Relaxed surfaces of TaWB2 (Amm2)

Miller indices refer to the conventional cell with roughly a = 3.1 Å, b = 3.2 Å, c = 8.6 Å. A slab's termination, or an adsorbate's site, needn't be the most stable one. Unless it was free, the lattice is the bulk crystal's, which may come from another functional.

A (001) slab (4 B, 2 Ta and 2 W atoms), relaxed in RPBE with the first 4 atoms held:
8
Lattice="3.1455 0 0 0 3.2578 0 0 0 22.4756" pbc="T T F"
B 0 0 6.4
W 1.573 1.629 6.901
Ta 0 0 8.723
B 1.573 1.629 9.467
B 0 1.629 10.578
W 1.573 0 11.222
Ta 0 1.629 13.11
B 1.573 0 13.528

A (001) slab (4 B, 2 Ta and 2 W atoms), relaxed in RPBE with the first 4 atoms held:
8
Lattice="3.1455 0 0 0 3.2578 0 0 0 22.4756" pbc="T T F"
B 1.573 0 6.448
Ta 0 1.629 6.877
W 1.573 0 8.752
B 0 1.629 9.467
B 1.573 1.629 10.573
Ta 0 0 11.258
W 1.573 1.629 13.084
B 0 0 13.581

A (001) slab with O added as an adsorbate (16 B, 1 O, 8 Ta and 8 W atoms), relaxed in RPBE with the first 16 atoms held:
33
Lattice="0 6.5156 0 -6.291 -3.2578 0 0 0 22.4756" pbc="T T F"
B -3.146 0 6.4
B 0 0 6.4
B -3.146 3.258 6.4
B 0 3.258 6.4
W -4.718 -1.629 6.901
W -4.718 1.629 6.901
W -1.573 1.629 6.901
W -1.573 4.887 6.901
Ta -3.146 0 8.723
Ta 0 0 8.723
Ta -3.146 3.258 8.723
Ta 0 3.258 8.723
B -4.718 -1.629 9.467
B -4.718 1.629 9.467
B -1.573 1.629 9.467
B -1.573 4.887 9.467
B -6.286 -1.624 10.572
B -6.286 1.624 10.572
B -3.142 1.629 10.563
B -3.142 4.886 10.563
W -4.705 0 11.212
W -1.557 0 11.243
W -4.735 3.258 11.223
W -1.561 3.258 11.215
Ta -3.153 1.64 13.084
Ta -3.153 4.876 13.084
Ta -0.003 1.659 13.15
Ta -0.003 4.857 13.15
B -4.735 0 13.501
B -4.618 3.258 13.459
B -1.578 3.258 13.546
B -1.633 0 13.719
O -0.484 0 14.526

A (001) slab with O added as an adsorbate (16 B, 1 O, 8 Ta and 8 W atoms), relaxed in RPBE with the first 16 atoms held:
33
Lattice="0 6.5156 0 -6.291 -3.2578 0 0 0 22.4756" pbc="T T F"
B -4.718 0 6.448
B -1.573 0 6.448
B -4.718 3.258 6.448
B -1.573 3.258 6.448
Ta -3.146 -1.629 6.877
Ta -3.146 1.629 6.877
Ta 0 1.629 6.877
Ta 0 4.887 6.877
W -4.718 0 8.752
W -1.573 0 8.752
W -4.718 3.258 8.752
W -1.573 3.258 8.752
B -3.146 -1.629 9.467
B -3.146 1.629 9.467
B 0 1.629 9.467
B 0 4.887 9.467
B -4.724 -1.633 10.564
B -4.712 1.634 10.576
B -1.567 1.625 10.564
B -1.579 4.892 10.576
Ta -3.151 -0.009 11.248
Ta -3.14 3.249 11.248
Ta 0 3.272 11.242
Ta 0 6.513 11.307
W -4.688 -1.58 13.07
W -4.708 1.629 13.115
W -1.603 1.678 13.07
W -1.583 4.887 13.115
B 0 3.196 13.533
B -3.139 0.051 13.59
B -3.152 3.309 13.59
B 0 0.118 13.772
O 0 5.553 14.628
